Relaxed surfaces of Cu3N6Ce2Sr10O6 (Immm)

Miller indices refer to the conventional cell with roughly a = 3.7 Å, b = 11.1 Å, c = 22.9 Å. A slab's termination, or an adsorbate's site, needn't be the most stable one. Unless it was free, the lattice is the bulk crystal's, which may come from another functional.

A (001) slab with Sr6O6 beyond the crystal's formula (2 Ce, 3 Cu, 6 N, 12 O and 16 Sr atoms, net moment 1 μB), relaxed in r2SCAN:
39
Lattice="3.6807 0 0 0 11.0822 0 0 0 29.9343" pbc="T T F"
O 0 0 8.014
Sr 1.84 1.828 7.971
O 0 3.723 8.037
Sr 1.84 5.541 7.985
O 0 7.359 8.037
Sr 1.84 9.255 7.971
O 1.84 1.87 10.451
Sr 0 3.634 10.498
Sr 0 7.448 10.498
O 1.84 9.212 10.451
Sr 0 0 10.557
O 1.84 5.541 10.603
Ce 1.84 5.541 12.966
N 0 0 13.105
Sr 1.84 1.821 13.072
N 0 3.966 13.1
N 0 7.117 13.1
Sr 1.84 9.261 13.072
Cu 0 0 14.967
Cu 0 3.942 14.967
Cu 0 7.14 14.967
N 0 0 16.829
N 0 3.966 16.834
N 0 7.117 16.834
Sr 1.84 1.821 16.862
Sr 1.84 9.261 16.862
Ce 1.84 5.541 16.968
O 1.84 5.541 19.331
Sr 0 0 19.378
Sr 0 3.634 19.436
Sr 0 7.448 19.436
O 1.84 1.87 19.483
O 1.84 9.212 19.483
O 0 0 21.92
O 0 3.723 21.897
Sr 1.84 5.541 21.949
O 0 7.359 21.897
Sr 1.84 1.828 21.963
Sr 1.84 9.255 21.963

A (001) slab with Sr12O10 beyond the crystal's formula (4 Ce, 6 Cu, 12 N, 22 O and 32 Sr atoms, net moment 2.8 μB), relaxed in r2SCAN:
76
Lattice="3.6807 0 0 0 22.1645 0 0 0 29.9343" pbc="T T F"
Sr 1.84 8.854 7.836
Sr 1.84 13.31 7.836
Sr 1.84 5.348 8.023
O 0 7.228 8.001
O 0 14.936 8.001
Sr 1.84 16.817 8.023
O 0 0 8.127
Sr 1.84 1.772 8.062
O 0 3.642 8.105
O 0 18.523 8.105
Sr 1.84 20.393 8.062
O 1.84 9.176 10.27
O 1.84 12.988 10.27
O 1.84 1.839 10.548
Sr 0 7.373 10.514
Sr 0 11.082 10.492
Sr 0 14.792 10.514
O 1.84 20.325 10.548
Sr 0 3.6 10.597
O 1.84 5.5 10.603
O 1.84 16.664 10.603
Sr 0 18.564 10.597
Sr 0 0 10.679
N 0 11.082 12.943
Ce 1.84 5.535 13.018
Sr 1.84 9.248 13.009
Sr 1.84 12.917 13.009
Ce 1.84 16.629 13.018
N 0 3.94 13.143
N 0 7.15 13.052
N 0 15.015 13.052
N 0 18.225 13.143
Sr 1.84 1.833 13.176
Sr 1.84 20.332 13.176
N 0 0 13.258
Cu 0 11.082 14.828
Cu 0 7.171 14.925
Cu 0 14.994 14.925
Cu 0 3.911 15.009
Cu 0 18.253 15.009
Cu 0 0 15.106
N 0 11.082 16.677
N 0 7.143 16.791
Sr 1.84 9.25 16.758
Sr 1.84 12.915 16.758
N 0 15.022 16.791
Sr 1.84 1.834 16.926
N 0 3.933 16.883
Ce 1.84 5.547 16.916
Ce 1.84 16.618 16.916
N 0 18.232 16.883
Sr 1.84 20.33 16.926
N 0 0 16.992
O 1.84 5.582 19.332
Sr 0 7.482 19.338
Sr 0 11.082 19.255
Sr 0 14.682 19.338
O 1.84 16.582 19.332
Sr 0 0 19.443
Sr 0 3.709 19.42
O 1.84 9.243 19.386
O 1.84 12.922 19.386
Sr 0 18.455 19.42
O 1.84 1.906 19.665
O 1.84 20.259 19.665
O 0 7.441 21.829
O 0 11.082 21.808
O 0 14.724 21.829
O 0 3.854 21.933
Sr 1.84 5.735 21.911
Sr 1.84 9.311 21.872
Sr 1.84 12.854 21.872
Sr 1.84 16.43 21.911
O 0 18.31 21.933
Sr 1.84 2.228 22.099
Sr 1.84 19.936 22.099

A (001) slab with N2Sr16O12 beyond the crystal's formula (4 Ce, 6 Cu, 14 N, 24 O and 36 Sr atoms, net moment 3.9 μB), relaxed in r2SCAN:
84
Lattice="3.6807 0 0 0 22.1645 0 0 0 34.764" pbc="T T F"
Sr 1.84 1.651 7.734
Sr 1.84 20.514 7.734
N 0 0 7.852
Sr 0 0 10.337
O 1.84 1.925 10.269
O 1.84 20.239 10.269
Sr 0 3.87 10.366
Sr 0 7.417 10.376
Sr 0 11.082 10.388
Sr 0 14.748 10.376
Sr 0 18.294 10.366
O 1.84 5.623 10.505
O 1.84 9.288 10.47
O 1.84 12.876 10.47
O 1.84 16.541 10.505
Sr 1.84 1.925 12.854
O 0 3.659 12.862
O 0 7.43 12.897
Sr 1.84 9.181 12.919
Sr 1.84 12.983 12.919
O 0 14.734 12.897
O 0 18.505 12.862
Sr 1.84 20.239 12.854
O 0 0 13.026
Sr 1.84 5.574 12.992
O 0 11.082 13.045
Sr 1.84 16.591 12.992
Ce 0 0 15.357
Ce 0 11.082 15.379
N 1.84 1.574 15.506
Sr 0 3.717 15.478
N 1.84 5.541 15.525
Sr 0 7.365 15.495
N 1.84 9.513 15.522
N 1.84 12.652 15.522
Sr 0 14.8 15.495
N 1.84 16.623 15.525
Sr 0 18.447 15.478
N 1.84 20.591 15.506
Cu 1.84 1.598 17.382
Cu 1.84 5.536 17.382
Cu 1.84 9.487 17.382
Cu 1.84 12.677 17.382
Cu 1.84 16.628 17.382
Cu 1.84 20.567 17.382
N 1.84 5.541 19.239
N 1.84 9.513 19.242
N 1.84 12.652 19.242
N 1.84 16.623 19.239
N 1.84 1.574 19.258
Sr 0 3.717 19.286
Sr 0 7.365 19.269
Sr 0 14.8 19.269
Sr 0 18.447 19.286
N 1.84 20.591 19.258
Ce 0 0 19.407
Ce 0 11.082 19.386
O 0 0 21.738
O 0 11.082 21.72
Sr 1.84 5.574 21.772
Sr 1.84 9.181 21.845
Sr 1.84 12.983 21.845
Sr 1.84 16.591 21.772
Sr 1.84 1.925 21.91
O 0 3.659 21.902
O 0 7.43 21.867
O 0 14.734 21.867
O 0 18.505 21.902
Sr 1.84 20.239 21.91
O 1.84 5.623 24.259
O 1.84 9.288 24.294
O 1.84 12.876 24.294
O 1.84 16.541 24.259
Sr 0 0 24.427
Sr 0 3.87 24.398
Sr 0 7.417 24.388
Sr 0 11.082 24.376
Sr 0 14.748 24.388
Sr 0 18.294 24.398
O 1.84 1.925 24.495
O 1.84 20.239 24.495
N 0 0 26.912
Sr 1.84 1.651 27.03
Sr 1.84 20.514 27.03

A (001) slab (2 Ce, 3 Cu, 6 N, 6 O and 10 Sr atoms, net moment 0.4 μB), relaxed in r2SCAN:
27
Lattice="3.6807 0 0 0 11.0822 0 0 0 24.5238" pbc="T T F"
Sr 1.84 1.92 7.823
Sr 1.84 9.162 7.823
O 0 3.635 7.931
Sr 1.84 5.541 7.92
O 0 7.447 7.931
O 0 0 8.099
Ce 0 0 10.31
N 1.84 1.57 10.395
Sr 0 3.716 10.399
N 1.84 5.541 10.4
Sr 0 7.366 10.399
N 1.84 9.513 10.395
Cu 1.84 1.621 12.262
Cu 1.84 5.541 12.262
Cu 1.84 9.461 12.262
N 1.84 1.57 14.129
Sr 0 3.716 14.125
N 1.84 5.541 14.123
Sr 0 7.366 14.125
N 1.84 9.513 14.129
Ce 0 0 14.214
O 0 0 16.425
O 0 3.635 16.593
Sr 1.84 5.541 16.604
O 0 7.447 16.593
Sr 1.84 1.92 16.701
Sr 1.84 9.162 16.701

A (001) slab with Ce2Cu3N6Sr10O4 beyond the crystal's formula (8 Ce, 12 Cu, 24 N, 22 O and 40 Sr atoms, net moment 3.1 μB), relaxed in r2SCAN:
106
Lattice="3.6807 0 0 0 22.1645 0 0 0 35.9793" pbc="T T F"
Sr 1.84 20.64 7.758
Sr 1.84 2.065 7.882
Sr 1.84 9.145 7.871
Sr 1.84 12.824 7.856
O 0 14.614 7.937
Sr 1.84 16.272 7.858
O 0 0.1 8.032
O 0 3.726 7.961
Sr 1.84 5.602 7.978
O 0 7.452 7.992
O 0 11.037 8.157
Ce 0 0.058 10.348
N 1.84 16.609 10.296
N 1.84 20.582 10.273
N 1.84 1.63 10.385
Ce 0 11.05 10.389
N 1.84 12.643 10.415
Sr 0 14.738 10.442
Sr 0 18.459 10.392
Sr 0 3.757 10.458
N 1.84 5.568 10.469
Sr 0 7.386 10.47
N 1.84 9.498 10.45
Cu 1.84 16.63 12.188
Cu 1.84 20.54 12.174
Cu 1.84 1.655 12.26
Cu 1.84 5.561 12.328
Cu 1.84 9.45 12.322
Cu 1.84 12.693 12.29
N 1.84 16.619 14.042
N 1.84 20.581 14.045
N 1.84 1.586 14.12
Sr 0 14.778 14.142
Sr 0 18.461 14.098
Ce 0 0.005 14.172
Sr 0 3.725 14.176
N 1.84 5.549 14.189
Sr 0 7.373 14.204
N 1.84 9.495 14.186
N 1.84 12.67 14.154
Ce 0 11.074 14.257
O 0 22.154 16.498
O 0 11.086 16.592
Sr 1.84 16.627 16.595
Sr 1.84 1.881 16.705
Sr 1.84 5.542 16.674
Sr 1.84 12.957 16.732
O 0 14.778 16.714
O 0 18.474 16.673
Sr 1.84 20.288 16.667
O 0 3.681 16.753
O 0 7.404 16.795
Sr 1.84 9.2 16.765
O 1.84 1.861 19.226
Sr 0 14.748 19.248
Sr 0 18.506 19.214
O 1.84 20.302 19.184
Sr 0 0 19.305
Sr 0 3.66 19.275
Sr 0 7.418 19.313
O 1.84 9.232 19.306
O 1.84 12.928 19.265
Sr 0 11.079 19.384
O 1.84 16.619 19.387
O 1.84 5.552 19.482
Ce 1.84 16.631 21.722
Sr 1.84 1.816 21.803
Ce 1.84 5.536 21.807
Sr 1.84 12.927 21.837
N 0 15.036 21.826
N 0 18.211 21.793
Sr 1.84 20.333 21.776
N 0 22.157 21.79
N 0 3.955 21.859
N 0 7.124 21.934
Sr 1.84 9.244 21.882
N 0 11.086 21.938
Cu 0 3.886 23.719
Cu 0 15.013 23.689
Cu 0 18.256 23.657
Cu 0 22.145 23.652
Cu 0 7.166 23.806
Cu 0 11.076 23.791
Sr 1.84 1.784 25.521
Sr 1.84 12.968 25.537
N 0 18.207 25.529
Sr 1.84 20.319 25.51
N 0 22.137 25.51
N 0 3.911 25.594
Ce 1.84 5.484 25.631
Sr 1.84 9.246 25.588
N 0 15.062 25.564
Ce 1.84 16.656 25.59
N 0 7.123 25.707
N 0 11.096 25.683
O 1.84 16.669 27.822
O 1.84 5.441 27.947
O 1.84 1.815 28.018
O 1.84 13.092 28.042
O 1.84 20.253 27.987
Sr 0 22.104 28.001
Sr 0 3.476 28.097
Sr 0 11.434 28.121
Sr 0 14.882 28.124
Sr 0 18.56 28.109
Sr 0 7.066 28.221

A (001) slab with Sr4O2 beyond the crystal's formula (4 Ce, 6 Cu, 12 N, 14 O and 24 Sr atoms, net moment 0.9 μB), relaxed in r2SCAN:
60
Lattice="3.6807 0 0 0 22.1645 0 0 0 29.9343" pbc="T T F"
O 0 0 7.947
Sr 1.84 1.697 7.866
Sr 1.84 20.467 7.866
O 1.84 1.938 10.267
O 1.84 20.226 10.267
Sr 0 0 10.521
Sr 0 3.834 10.495
Sr 0 18.33 10.495
Sr 0 7.507 10.584
Sr 0 14.657 10.584
O 1.84 9.211 10.715
Sr 0 11.082 10.715
O 1.84 12.953 10.715
O 1.84 5.615 10.868
O 1.84 16.55 10.868
N 0 0 12.981
Sr 1.84 1.844 12.995
N 0 3.939 13.037
N 0 18.226 13.037
Sr 1.84 20.32 12.995
Ce 1.84 5.568 13.081
Ce 1.84 16.597 13.081
N 0 7.129 13.156
Sr 1.84 9.257 13.19
N 0 11.082 13.227
Sr 1.84 12.907 13.19
N 0 15.036 13.156
Cu 0 0 14.853
Cu 0 3.88 14.91
Cu 0 18.285 14.91
Cu 0 7.203 15.024
Cu 0 14.962 15.024
Cu 0 11.082 15.081
N 0 0 16.708
Sr 1.84 1.825 16.744
Sr 1.84 20.339 16.744
N 0 3.953 16.778
N 0 18.211 16.778
Ce 1.84 5.514 16.854
N 0 7.143 16.898
Sr 1.84 9.238 16.939
Sr 1.84 12.926 16.939
N 0 15.021 16.898
Ce 1.84 16.65 16.854
N 0 11.082 16.953
O 1.84 5.468 19.066
O 1.84 16.697 19.066
Sr 0 0 19.219
O 1.84 1.871 19.219
O 1.84 20.293 19.219
Sr 0 3.575 19.35
Sr 0 7.248 19.439
Sr 0 11.082 19.413
Sr 0 14.917 19.439
Sr 0 18.589 19.35
O 1.84 9.144 19.668
O 1.84 13.02 19.668
O 0 11.082 21.988
Sr 1.84 9.385 22.068
Sr 1.84 12.779 22.068
